Relaxed structures: FeCu2Pt2Pd4

In FeCu2Pt2Pd4, every Fe atom was replaced by Mn, Co or Ru. Each began in the structure of FeCu2Pt2Pd4, and the atoms and the lattice relaxed within its symmetry.

FeCu2Pt2Pd4 (Imm2), spin-polarized, relaxed in PBEsol (VASP):
{"group": "Imm2", "cell": {"a": 3.823, "b": 8.084, "c": 8.007}, "sites": [["Cu", "4d", 0, 0.3351, 0.3321], ["Fe", "2a", 0, 0, 0.0052], ["Pd", "2a", 0, 0, 0.3329], ["Pd", "2a", 0, 0, 0.6846], ["Pd", "4d", 0, 0.328, 0.9983], ["Pt", "4d", 0, 0.3353, 0.6583]]}
